Relaxed structures from a DFT study of an adlayer of Al(CH3) on Co(0001)

They can include metastable forms and reference structures, such as a clean host or a free molecule. Learned potentials proposed many of the starting structures, and made any amorphous part.

A slab (Al10C10Co64H30, net moment 95.3 μB), relaxed in rev-vdW-DF2 with the first 32 atoms held:
114
Lattice="9.913 0 0 -4.9565 8.5849 0 0 0 25" pbc="T T F"
Co 0 1.431 6
Co 2.478 1.431 6
Co 4.957 1.431 6
Co 7.435 1.431 6
Co -1.239 3.577 6
Co 1.239 3.577 6
Co 3.717 3.577 6
Co 6.196 3.577 6
Co -2.478 5.723 6
Co 0 5.723 6
Co 2.478 5.723 6
Co 4.957 5.723 6
Co -3.717 7.87 6
Co -1.239 7.87 6
Co 1.239 7.87 6
Co 3.717 7.87 6
Co 1.239 0.715 8.001
Co 3.717 0.715 8.001
Co 6.196 0.715 8.001
Co 8.674 0.715 8.001
Co 0 2.862 8.001
Co 2.478 2.862 8.001
Co 4.957 2.862 8.001
Co 7.435 2.862 8.001
Co -1.239 5.008 8.001
Co 1.239 5.008 8.001
Co 3.717 5.008 8.001
Co 6.196 5.008 8.001
Co -2.478 7.154 8.001
Co 0 7.154 8.001
Co 2.478 7.154 8.001
Co 4.957 7.154 8.001
Co -0.028 1.44 9.928
Co 2.509 1.434 9.926
Co -3.698 7.846 9.921
Co 7.412 1.447 10.007
Co 4.976 1.454 10.044
Co -1.256 3.583 10.015
Co 1.252 3.592 10.02
Co 3.725 3.573 10.042
Co -2.487 5.726 10.035
Co -1.207 7.849 10.037
Co 3.698 7.844 10.009
Co 0.015 5.705 10.09
Co 2.462 5.732 10.092
Co 4.964 5.71 10.051
Co 1.253 7.863 10.086
Co 6.195 3.596 10.152
Co 1.223 0.72 11.74
Co 3.722 0.725 11.922
Co 8.662 0.7 11.889
Co -0.001 2.83 11.902
Co 2.446 2.757 11.931
Co 5.02 7.234 11.896
Co 6.183 0.737 12.022
Co -1.313 4.953 11.977
Co 3.731 4.986 11.993
Co 0.061 7.114 12.028
Co -2.527 7.196 11.962
Co 7.464 2.828 12.086
Co 4.913 2.878 12.168
Co 1.275 4.923 12.151
Co 6.191 5.101 12.241
Co 2.547 7.154 12.169
H -1.114 6.824 13.323
Al 2.317 0.293 13.717
Al 0.06 1.311 13.696
Al 7.507 0.363 13.942
Al 3.061 3.764 13.93
Al -0.208 3.959 13.908
Al 4.297 6.305 13.874
Al 4.83 1.225 13.992
Al 6.253 3.586 14.066
C -0.42 6.795 14.218
Al -2.796 6.18 14.266
Al 1.513 6.334 14.252
H -0.666 5.905 14.82
H -0.612 7.662 14.848
C 1.225 0.872 15.442
H 1.743 1.751 15.827
C 4.545 6.481 15.836
C 7.9 0.754 15.879
H 0.221 0.875 15.892
C 2.917 3.622 15.913
C -0.396 3.776 15.895
H -3.296 8.566 15.917
C 4.619 0.857 15.989
H 8.363 1.73 16.038
C 6.227 3.588 16.073
H 5.091 7.372 16.137
H -1.449 3.722 16.174
H 1.877 3.679 16.235
H 3.582 0.727 16.319
H 3.349 2.702 16.307
H 0.085 2.878 16.296
H 5.052 5.615 16.26
C -2.397 6.502 16.263
C 1.451 6.465 16.313
H 3.554 6.532 16.282
H 0.201 8.538 16.289
H 3.567 8.573 16.346
H 6.954 0.767 16.429
H 5.189 3.597 16.41
H 3.438 4.454 16.391
H 0.047 4.62 16.431
H -1.863 7.446 16.423
H 6.703 2.701 16.494
H 6.713 4.457 16.515
H 5.026 1.677 16.585
H -1.687 5.731 16.59
H 0.393 6.519 16.605
H 1.913 7.376 16.704
H 1.89 5.629 16.867
H -3.234 6.478 16.965

A slab (Al10C10Co64H30, net moment 95.5 μB), relaxed in rev-vdW-DF2 with the first 32 atoms held:
114
Lattice="9.913 0 0 -4.9565 8.5849 0 0 0 25" pbc="T T F"
Co 0 1.431 6
Co 2.478 1.431 6
Co 4.957 1.431 6
Co 7.435 1.431 6
Co -1.239 3.577 6
Co 1.239 3.577 6
Co 3.717 3.577 6
Co 6.196 3.577 6
Co -2.478 5.723 6
Co 0 5.723 6
Co 2.478 5.723 6
Co 4.957 5.723 6
Co -3.717 7.87 6
Co -1.239 7.87 6
Co 1.239 7.87 6
Co 3.717 7.87 6
Co 1.239 0.715 8.001
Co 3.717 0.715 8.001
Co 6.196 0.715 8.001
Co 8.674 0.715 8.001
Co 0 2.862 8.001
Co 2.478 2.862 8.001
Co 4.957 2.862 8.001
Co 7.435 2.862 8.001
Co -1.239 5.008 8.001
Co 1.239 5.008 8.001
Co 3.717 5.008 8.001
Co 6.196 5.008 8.001
Co -2.478 7.154 8.001
Co 0 7.154 8.001
Co 2.478 7.154 8.001
Co 4.957 7.154 8.001
Co 6.202 3.532 9.921
Co -2.461 5.723 9.937
Co 4.91 5.74 9.946
Co 2.479 1.431 10.044
Co 4.971 1.408 10.022
Co -1.228 3.558 9.994
Co 3.699 3.574 10.016
Co -3.716 7.878 9.99
Co -1.214 7.868 9.994
Co 0 1.414 10.086
Co 7.453 1.411 10.092
Co 1.236 3.585 10.056
Co 0.016 5.737 10.05
Co 2.45 5.738 10.063
Co 1.26 7.88 10.091
Co 3.715 7.878 10.106
Co 6.154 4.968 11.742
Co 4.977 2.87 11.899
Co 7.406 2.946 11.947
Co -1.295 4.994 11.922
Co -2.449 7.12 11.891
Co 1.285 0.644 12.03
Co 3.723 0.695 11.969
Co 2.497 2.85 11.992
Co -0.042 2.869 11.995
Co 3.719 5.036 11.962
Co 5.057 7.086 11.964
Co 0 7.196 12.034
Co 6.204 0.775 12.129
Co 1.207 4.986 12.132
Co 2.501 7.142 12.13
Co 8.719 0.724 12.205
H 0.029 3.243 13.63
C 1.159 3.683 13.632
Al 5.013 4.296 13.748
Al -2.86 5.68 13.684
H 1.988 2.886 13.761
Al 4.614 1.687 13.896
Al -0.304 5.775 13.921
Al -2.293 8.336 13.923
Al 7.492 1.818 14.007
Al 4.009 7.661 13.984
Al 0.365 1.351 14.088
Al 2.571 5.429 14.07
Al 1.188 7.951 14.081
H 1.059 3.93 14.706
C 6.108 4.99 15.437
H 3.157 2.659 15.742
C 4.194 2.323 15.753
H -1.217 4.295 15.787
C -0.662 5.233 15.811
H -3.306 5.89 15.827
H 6.611 4.134 15.886
H 5.122 5.105 15.901
C 4.455 7.589 15.938
C -2.164 8.173 15.933
C 0.583 1.954 15.988
C 7.452 2.076 15.999
C 2.567 5.035 16.078
H -4.396 7.727 16.133
C 1.127 7.958 16.108
H 1.63 2.185 16.201
H 0.015 2.865 16.189
H 4.783 3.135 16.186
H -1.112 8.097 16.206
H 1.951 4.169 16.346
H 2.381 0.469 16.428
H 6.431 2.128 16.379
H 7.996 2.938 16.389
H 0.243 5.071 16.404
H -1.267 5.96 16.358
H 4.141 6.653 16.4
H -2.658 7.311 16.396
H 5.657 0.294 16.511
H 7.912 1.206 16.474
H 4.258 1.493 16.465
H 3.549 4.811 16.509
H 0.55 7.116 16.499
H 2.137 7.876 16.516
H 3.931 8.386 16.469
H 2.177 5.893 16.633
H 0.274 1.211 16.727

A slab (Al10C10Co64H30, net moment 96.1 μB), relaxed in rev-vdW-DF2 with the first 32 atoms held:
114
Lattice="9.913 0 0 -4.9565 8.5849 0 0 0 25" pbc="T T F"
Co 0 1.431 6
Co 2.478 1.431 6
Co 4.957 1.431 6
Co 7.435 1.431 6
Co -1.239 3.577 6
Co 1.239 3.577 6
Co 3.717 3.577 6
Co 6.196 3.577 6
Co -2.478 5.723 6
Co 0 5.723 6
Co 2.478 5.723 6
Co 4.957 5.723 6
Co -3.717 7.87 6
Co -1.239 7.87 6
Co 1.239 7.87 6
Co 3.717 7.87 6
Co 1.239 0.715 8.001
Co 3.717 0.715 8.001
Co 6.196 0.715 8.001
Co 8.674 0.715 8.001
Co 0 2.862 8.001
Co 2.478 2.862 8.001
Co 4.957 2.862 8.001
Co 7.435 2.862 8.001
Co -1.239 5.008 8.001
Co 1.239 5.008 8.001
Co 3.717 5.008 8.001
Co 6.196 5.008 8.001
Co -2.478 7.154 8.001
Co 0 7.154 8.001
Co 2.478 7.154 8.001
Co 4.957 7.154 8.001
Co -3.691 7.877 9.928
Co 3.7 7.886 9.936
Co 0.01 1.439 9.985
Co 2.497 1.429 10.038
Co 7.404 1.453 10.04
Co 3.721 3.549 10.038
Co -1.243 3.555 10.029
Co -2.473 5.709 9.996
Co 0.038 5.736 10.041
Co 2.47 5.722 10.021
Co 4.963 5.694 9.97
Co 4.951 1.432 10.143
Co 1.235 3.585 10.069
Co 6.172 3.562 10.074
Co -1.199 7.886 10.05
Co 1.242 7.88 10.056
Co 4.963 7.187 11.773
Co 1.215 0.672 11.911
Co 8.643 0.721 11.911
Co -1.165 4.982 11.889
Co 3.72 5.006 11.919
Co -2.493 7.191 11.869
Co -0.027 2.788 12.019
Co 2.447 2.842 12.012
Co 6.22 5.048 11.984
Co 2.574 7.178 11.961
Co 6.231 0.681 12.115
Co 7.427 2.924 12.071
Co 1.295 5.027 12.125
Co 0.015 7.142 12.082
Co 3.663 0.675 12.186
Co 4.928 2.888 12.165
H -2.366 5.881 13.029
Al 4.872 8.516 13.739
Al 4.674 6.042 13.752
Al 0.049 4.13 13.937
Al 2.053 1.485 13.954
Al 7.782 1.57 13.976
Al 3.047 4.011 14.008
C -3.058 5.683 13.96
Al 1.446 6.763 13.962
Al 4.945 1.356 14.063
Al -1.286 7.592 14.078
Al 6.098 3.749 14.223
H -3.313 6.617 14.469
H -2.324 5.2 14.626
C 4.702 7.288 15.496
C 1.465 1.506 15.884
C -0.31 4.34 15.874
H 4.134 6.411 15.854
C 1.654 6.741 15.942
H 4.08 8.098 15.891
C 5.01 1.077 16.049
C 8.023 1.476 15.978
H 0.837 2.384 16.043
C 3.202 3.922 16.023
H 5.649 7.284 16.045
C -1.772 7.354 16.043
H -0.873 5.255 16.07
C 6.18 4.185 16.23
H 5.478 0.122 16.283
H 0.914 0.639 16.254
H 9.062 1.466 16.311
H 3.782 3.034 16.278
H -0.863 3.503 16.298
H 2.21 5.863 16.265
H -2.331 6.441 16.273
H 2.168 7.612 16.347
H 7.519 0.603 16.397
H 7.543 2.339 16.445
H 0.621 4.443 16.436
H 5.755 5.182 16.402
H 0.679 6.674 16.427
H -2.391 8.192 16.368
H 4.023 1.08 16.514
H 2.334 1.622 16.539
H 5.61 1.849 16.522
H 2.239 3.837 16.53
H 7.235 4.266 16.518
H 3.738 4.762 16.476
H -0.905 7.368 16.709
H 5.692 3.524 16.95

A slab (Al11C11Co64H33, net moment 95.3 μB), relaxed in rev-vdW-DF2 with the first 32 atoms held:
119
Lattice="9.913 0 0 -4.9565 8.5849 0 0 0 25" pbc="T T F"
Co 0 1.431 6
Co 2.478 1.431 6
Co 4.957 1.431 6
Co 7.435 1.431 6
Co -1.239 3.577 6
Co 1.239 3.577 6
Co 3.717 3.577 6
Co 6.196 3.577 6
Co -2.478 5.723 6
Co 0 5.723 6
Co 2.478 5.723 6
Co 4.957 5.723 6
Co -3.717 7.87 6
Co -1.239 7.87 6
Co 1.239 7.87 6
Co 3.717 7.87 6
Co 1.239 0.715 8.001
Co 3.717 0.715 8.001
Co 6.196 0.715 8.001
Co 8.674 0.715 8.001
Co 0 2.862 8.001
Co 2.478 2.862 8.001
Co 4.957 2.862 8.001
Co 7.435 2.862 8.001
Co -1.239 5.008 8.001
Co 1.239 5.008 8.001
Co 3.717 5.008 8.001
Co 6.196 5.008 8.001
Co -2.478 7.154 8.001
Co 0 7.154 8.001
Co 2.478 7.154 8.001
Co 4.957 7.154 8.001
Co 4.953 1.418 9.995
Co 7.435 1.442 9.994
Co -1.226 3.549 10.043
Co 3.705 3.567 10.024
Co 6.211 3.592 10.045
Co -2.495 5.709 10.024
Co 0.006 5.707 9.969
Co 2.466 5.721 9.995
Co 4.981 5.726 10.044
Co -3.728 7.89 10.041
Co -1.248 7.877 9.967
Co 1.264 7.882 9.976
Co 3.734 7.859 9.989
Co 0.02 1.44 10.095
Co 2.477 1.425 10.095
Co 1.234 3.577 10.094
Co 8.613 0.672 11.923
Co 4.992 2.811 11.918
Co -1.224 5.002 11.914
Co 3.699 5.055 11.913
Co -2.466 7.158 11.912
Co 0.037 7.169 11.853
Co 3.78 0.665 11.995
Co 6.209 0.707 11.981
Co 7.432 2.829 12.023
Co 1.236 5.08 12.01
Co 2.486 7.164 11.969
Co 4.939 7.163 12.019
Co 2.475 2.859 12.08
Co 6.197 5.002 12.089
Co 1.257 0.68 12.181
Co -0.017 2.881 12.18
Al -1.126 6.492 13.707
Al 4.029 3.759 13.769
Al 3.636 6.426 13.932
Al 1.191 7.825 13.87
Al -0.281 1.262 13.963
Al 2.725 1.327 14.022
Al 6.135 2.067 13.951
Al 1.262 3.833 14.042
Al -1.603 3.853 13.959
Al -3.644 7.415 13.96
C 0.819 7.572 15.827
H 8.188 0.377 15.915
C 9.125 0.944 15.854
C -1.719 4.358 15.9
C 3.712 6.149 15.924
C -3.228 7.066 15.897
C 2.873 1.309 16.015
C 5.982 2.192 15.973
C 1.308 3.929 16.044
H 0.764 6.508 16.079
H -0.131 8.027 16.13
H 7.145 4.477 16.182
H -1.201 5.282 16.188
H 4.346 5.293 16.207
H 6.265 6.099 16.18
H -2.165 7.051 16.173
H 5.323 1.396 16.329
H 5.552 3.163 16.259
H 2.716 5.952 16.325
H -0.03 0.376 16.402
H 3.406 0.436 16.401
H -0.931 1.876 16.408
H 6.972 2.089 16.433
H 3.376 2.203 16.398
H 2.333 3.927 16.428
H 4.112 7.025 16.445
H 1.871 1.291 16.46
H 0.806 3.048 16.461
H -1.295 3.572 16.532
H 0.801 4.806 16.457
H -3.687 7.823 16.542
H 1.6 8.009 16.468
H 4.04 4.003 18.416
H 5.638 4.796 18.435
H 0.314 8.293 18.716
H 3.792 0.702 18.799
H 8.306 1.202 18.779
H -1.495 2.983 18.804
Al 5.908 2.236 18.892
C 5.031 4.002 18.899
C 4.827 0.612 19.164
C 7.854 2.119 19.19
H 4.861 4.317 19.945
H 4.763 0.416 20.25
H 8.036 2.091 20.28

A slab (Al11C11Co64H33, net moment 97.2 μB), relaxed in rev-vdW-DF2 with the first 32 atoms held:
119
Lattice="9.913 0 0 -4.9565 8.5849 0 0 0 25" pbc="T T F"
Co 0 1.431 6
Co 2.478 1.431 6
Co 4.957 1.431 6
Co 7.435 1.431 6
Co -1.239 3.577 6
Co 1.239 3.577 6
Co 3.717 3.577 6
Co 6.196 3.577 6
Co -2.478 5.723 6
Co 0 5.723 6
Co 2.478 5.723 6
Co 4.957 5.723 6
Co -3.717 7.87 6
Co -1.239 7.87 6
Co 1.239 7.87 6
Co 3.717 7.87 6
Co 1.239 0.715 8.001
Co 3.717 0.715 8.001
Co 6.196 0.715 8.001
Co 8.674 0.715 8.001
Co 0 2.862 8.001
Co 2.478 2.862 8.001
Co 4.957 2.862 8.001
Co 7.435 2.862 8.001
Co -1.239 5.008 8.001
Co 1.239 5.008 8.001
Co 3.717 5.008 8.001
Co 6.196 5.008 8.001
Co -2.478 7.154 8.001
Co 0 7.154 8.001
Co 2.478 7.154 8.001
Co 4.957 7.154 8.001
Co 2.506 1.401 9.941
Co 3.757 3.541 9.931
Co 2.468 5.703 9.925
Co -0.01 1.419 10.016
Co 6.182 3.537 9.961
Co -1.194 3.603 10.014
Co 1.26 3.557 10.026
Co -2.46 5.741 10.035
Co 4.944 5.725 9.969
Co -3.739 7.818 10.045
Co 1.18 7.924 10.04
Co 3.705 7.872 10.027
Co 7.45 1.424 10.059
Co -0.001 5.78 10.067
Co -1.277 7.909 10.25
Co 4.933 1.48 10.321
Co 1.357 0.715 11.848
Co 3.682 4.869 11.804
Co 6.123 4.933 11.843
Co 2.381 7.004 11.825
Co 2.715 2.72 11.879
Co 0.042 2.839 11.948
Co 7.446 2.949 11.889
Co -1.198 5.038 12.016
Co 1.249 4.977 11.963
Co 6.348 0.679 12.085
Co 8.822 0.676 12.085
Co 4.817 7.029 12.067
Co -2.593 7.079 12.201
Co 0.004 7.237 12.264
Co 3.673 0.713 12.619
Co 5.221 2.794 13.284
Al 7.74 1.857 13.848
Al 2.499 4.261 13.808
Al -2.604 4.545 13.815
Al 4.814 5.327 13.781
Al -4.259 8.254 13.828
Al 3.012 7.751 13.877
Al 0.15 5.581 14.001
H 0.552 3.148 14.135
Al 5.463 0.439 14.225
H 1.394 1.738 14.4
Al -1.664 7.578 14.395
Al 3.382 1.993 14.835
C 1.388 2.78 14.764
H -0.742 2.167 15.379
C 3.639 4.925 15.501
H 6.318 6.191 15.547
C 6.731 5.178 15.632
C 0.75 0.026 15.789
Al 6.041 2.52 15.81
H 1.081 2.799 15.808
C 8.214 2.433 15.856
H 4.408 5.622 15.857
C 3.071 7.627 15.879
H 3.917 3.99 15.985
C 0.403 5.277 16.002
H 2.752 5.316 16.002
H 1.676 0.514 16.056
H -0.053 0.696 16.091
H -1.542 3.471 16.159
H 6.011 4.639 16.248
H 0.666 7.999 16.206
H 8.046 0.052 16.275
H 1.097 4.493 16.302
H -2.303 5.284 16.273
H 2.245 7.097 16.347
H 3.979 7.171 16.25
C 5.681 0.492 16.373
H -4.277 7.73 16.43
H -0.551 5.026 16.482
H 0.744 6.19 16.498
C -1.686 7.514 16.465
H 8.202 1.825 16.773
C 3.042 2.2 16.922
H -0.845 6.989 16.914
H -2.586 7.075 16.889
H -1.659 8.529 16.851
H 6.571 0.607 16.996
H 4.821 0.722 16.991
H 2.673 3.217 17.11
H 2.23 1.544 17.261
H 3.863 2.052 17.627
C 5.96 3.144 17.74
H 6.917 3.626 18
H 5.165 3.865 17.983
H 5.832 2.285 18.418

A slab (Al11C11Co64H33, net moment 95.5 μB), relaxed in rev-vdW-DF2 with the first 32 atoms held:
119
Lattice="9.913 0 0 -4.9565 8.5849 0 0 0 25" pbc="T T F"
Co 0 1.431 6
Co 2.478 1.431 6
Co 4.957 1.431 6
Co 7.435 1.431 6
Co -1.239 3.577 6
Co 1.239 3.577 6
Co 3.717 3.577 6
Co 6.196 3.577 6
Co -2.478 5.723 6
Co 0 5.723 6
Co 2.478 5.723 6
Co 4.957 5.723 6
Co -3.717 7.87 6
Co -1.239 7.87 6
Co 1.239 7.87 6
Co 3.717 7.87 6
Co 1.239 0.715 8.001
Co 3.717 0.715 8.001
Co 6.196 0.715 8.001
Co 8.674 0.715 8.001
Co 0 2.862 8.001
Co 2.478 2.862 8.001
Co 4.957 2.862 8.001
Co 7.435 2.862 8.001
Co -1.239 5.008 8.001
Co 1.239 5.008 8.001
Co 3.717 5.008 8.001
Co 6.196 5.008 8.001
Co -2.478 7.154 8.001
Co 0 7.154 8.001
Co 2.478 7.154 8.001
Co 4.957 7.154 8.001
Co 1.211 3.576 9.939
Co 3.745 3.583 9.94
Co 2.48 1.4 9.958
Co 4.977 1.426 10.037
Co -0.003 5.739 10.012
Co 2.488 5.739 9.966
Co 4.966 5.725 10.012
Co -3.715 7.85 10.049
Co -1.242 7.852 10.041
Co -0.018 1.434 10.06
Co 7.445 1.427 10.118
Co -1.235 3.575 10.053
Co 6.215 3.567 10.054
Co -2.474 5.722 10.064
Co 1.246 7.878 10.057
Co 3.719 7.886 10.069
Co 2.477 2.861 11.768
Co 1.256 4.992 11.88
Co 3.703 4.987 11.91
Co 1.253 0.717 11.954
Co 3.712 0.718 11.953
Co 0.079 2.898 12.025
Co 4.882 2.891 11.956
Co -1.204 5.017 12.023
Co 6.185 5.006 12.021
Co 2.476 7.088 11.987
Co 4.948 7.114 12.022
Co 0.009 7.167 12.036
Co 6.181 0.699 12.083
Co 7.487 2.907 12.072
Co -2.474 7.142 12.077
Co 8.712 0.699 12.171
Al 2.484 1.627 13.747
Al 2.459 4.153 13.717
Al 6.037 2.325 13.907
Al 4.776 5.591 13.92
Al 0.215 5.687 13.884
Al -2.464 4.772 14.016
Al 2.473 8.345 14.027
Al -4.505 8.356 13.959
Al -0.401 8.466 14.014
Al -1.023 2.272 14.056
C 2.609 2.845 15.462
H 3.586 2.488 15.816
C 0.763 5.43 15.79
H 2.538 3.858 15.89
C 4.531 5.34 15.92
C -3.977 8.246 15.88
C 4.201 0.001 16
H 1.808 2.326 16.008
C -2.329 4.986 16.003
H 1.811 5.682 15.975
H -3.151 7.534 15.955
C 2.392 8.175 16.02
C -0.864 2.241 16.059
H 4.696 4.275 16.133
H 0.591 4.41 16.135
H 3.284 0.523 16.277
H 1.319 0.596 16.337
H 3.545 5.656 16.28
H -2.458 6.024 16.33
H -0.66 1.232 16.415
H -1.372 4.645 16.392
H 5.295 5.933 16.431
H 0.176 6.083 16.447
H 1.548 7.58 16.363
H 3.303 7.741 16.448
H 5.03 0.528 16.488
H 7.226 0.591 16.451
H 8.09 2.547 16.494
H -0.095 2.895 16.488
H 6.813 4.379 16.491
H -0.833 7.59 16.456
H 5.119 7.885 16.514
H 5.484 2.515 17.525
H 2.18 3.665 18.37
C 5.617 3.006 18.505
H 2.071 5.434 18.571
H 6.7 3.152 18.651
Al 4.576 4.682 18.683
H -3.454 6.488 18.749
C 2.62 4.533 18.888
H 4.868 7.253 18.994
C 5.469 6.355 19.214
H 5.279 2.27 19.255
H 2.396 4.396 19.962
H 5.634 6.352 20.306

A slab (Al11C11Co64H33, net moment 95.2 μB), relaxed in rev-vdW-DF2 with the first 32 atoms held:
119
Lattice="9.913 0 0 -4.9565 8.5849 0 0 0 25" pbc="T T F"
Co 0 1.431 6
Co 2.478 1.431 6
Co 4.957 1.431 6
Co 7.435 1.431 6
Co -1.239 3.577 6
Co 1.239 3.577 6
Co 3.717 3.577 6
Co 6.196 3.577 6
Co -2.478 5.723 6
Co 0 5.723 6
Co 2.478 5.723 6
Co 4.957 5.723 6
Co -3.717 7.87 6
Co -1.239 7.87 6
Co 1.239 7.87 6
Co 3.717 7.87 6
Co 1.239 0.715 8.001
Co 3.717 0.715 8.001
Co 6.196 0.715 8.001
Co 8.674 0.715 8.001
Co 0 2.862 8.001
Co 2.478 2.862 8.001
Co 4.957 2.862 8.001
Co 7.435 2.862 8.001
Co -1.239 5.008 8.001
Co 1.239 5.008 8.001
Co 3.717 5.008 8.001
Co 6.196 5.008 8.001
Co -2.478 7.154 8.001
Co 0 7.154 8.001
Co 2.478 7.154 8.001
Co 4.957 7.154 8.001
Co 1.238 3.546 9.937
Co -0.02 5.741 9.946
Co 2.51 5.732 9.936
Co 2.476 1.41 10.042
Co -1.238 3.564 10.023
Co 3.737 3.571 9.996
Co -2.49 5.731 10.013
Co 4.974 5.73 10.045
Co -1.255 7.877 10.015
Co 1.243 7.881 10.006
Co 0.002 1.423 10.056
Co 4.965 1.427 10.077
Co 7.436 1.433 10.068
Co 6.209 3.566 10.074
Co -3.726 7.873 10.133
Co 3.729 7.863 10.064
Co 1.24 5.005 11.754
Co 2.468 2.875 11.916
Co -1.219 5.011 11.926
Co 3.703 5.016 11.938
Co 2.417 7.072 11.944
Co 0.002 7.162 11.936
Co 3.71 0.693 12.036
Co 6.231 0.654 12.042
Co 8.692 0.689 12.037
Co 0.065 2.921 11.978
Co 4.913 2.892 12.014
Co 6.224 5.014 12.023
Co -2.436 7.126 12.047
Co 1.23 0.767 12.149
Co 7.516 2.865 12.069
Co 4.919 7.115 12.174
Al 2.317 4.379 13.717
Al 0.145 5.67 13.72
Al 6.18 2.148 13.914
Al 2.741 1.722 13.958
Al -0.718 1.97 13.977
Al -2.331 4.551 13.975
Al 4.883 5.276 13.977
Al -3.676 7.857 14.022
Al 3.232 7.905 13.953
Al -0.11 8.387 13.998
C 1.204 4.938 15.425
H 0.699 4.039 15.782
C 2.692 2.208 15.903
C -2.064 4.893 15.94
H 2.192 4.945 15.907
H 0.736 5.809 15.912
C 3.128 7.711 15.936
C -0.864 2.056 15.981
C 4.784 4.886 15.97
C -3.46 7.971 15.996
C -0.104 7.987 15.973
H 5.033 3.825 16.111
H 7.98 2.083 16.242
H 3.213 3.133 16.154
H -2.438 5.889 16.188
H 1.662 2.296 16.265
H -1.041 4.831 16.317
H 2.6 6.81 16.257
H -0.762 7.167 16.288
H 0.905 7.755 16.314
H -2.412 7.981 16.296
H 1.064 0.32 16.363
H 3.811 5.113 16.422
H 4.131 7.66 16.367
H 2.623 8.573 16.386
H 4.555 0.3 16.53
H -0.45 1.166 16.461
H 3.166 1.42 16.498
H -0.414 2.925 16.471
H 7.269 4.158 16.512
H 5.538 5.492 16.48
H -3.951 7.162 16.54
H 5.185 2.038 17.938
H 6.735 2.786 18.405
H 2.28 3.757 18.44
H 2.397 5.533 18.597
C 5.665 2.716 18.663
Al 4.778 4.477 18.776
H -3.059 6.065 18.821
C 2.813 4.574 18.951
H 5.354 7.016 18.971
C 5.839 6.067 19.251
H 5.611 2.205 19.64
H 2.543 4.503 20.02
H 5.967 6.096 20.348

A slab (Co64, net moment 103.9 μB), relaxed in rev-vdW-DF2 with the first 32 atoms held:
64
Lattice="9.913 0 0 -4.9565 8.5849 0 0 0 25" pbc="T T F"
Co 0 1.431 6
Co 2.478 1.431 6
Co 4.957 1.431 6
Co 7.435 1.431 6
Co -1.239 3.577 6
Co 1.239 3.577 6
Co 3.717 3.577 6
Co 6.196 3.577 6
Co -2.478 5.723 6
Co 0 5.723 6
Co 2.478 5.723 6
Co 4.957 5.723 6
Co -3.717 7.87 6
Co -1.239 7.87 6
Co 1.239 7.87 6
Co 3.717 7.87 6
Co 1.239 0.715 8.001
Co 3.717 0.715 8.001
Co 6.196 0.715 8.001
Co 8.674 0.715 8.001
Co 0 2.862 8.001
Co 2.478 2.862 8.001
Co 4.957 2.862 8.001
Co 7.435 2.862 8.001
Co -1.239 5.008 8.001
Co 1.239 5.008 8.001
Co 3.717 5.008 8.001
Co 6.196 5.008 8.001
Co -2.478 7.154 8.001
Co 0 7.154 8.001
Co 2.478 7.154 8.001
Co 4.957 7.154 8.001
Co 0.009 1.426 10.041
Co 2.487 1.426 10.041
Co 4.966 1.426 10.041
Co 7.444 1.426 10.041
Co -1.23 3.572 10.041
Co 1.248 3.572 10.041
Co 3.727 3.572 10.041
Co 6.205 3.572 10.041
Co -2.469 5.718 10.04
Co 0.009 5.718 10.041
Co 2.487 5.718 10.041
Co 4.966 5.718 10.041
Co -3.708 7.864 10.041
Co -1.23 7.864 10.041
Co 1.248 7.864 10.041
Co 3.726 7.864 10.041
Co 1.244 0.713 11.982
Co 3.722 0.713 11.981
Co 6.201 0.713 11.981
Co 8.679 0.713 11.981
Co 0.005 2.859 11.98
Co 2.483 2.859 11.981
Co 4.961 2.859 11.98
Co 7.44 2.86 11.981
Co -1.235 5.005 11.98
Co 1.244 5.005 11.981
Co 3.722 5.005 11.981
Co 6.201 5.005 11.98
Co -2.473 7.152 11.98
Co 0.005 7.151 11.981
Co 2.483 7.151 11.981
Co 4.961 7.151 11.981
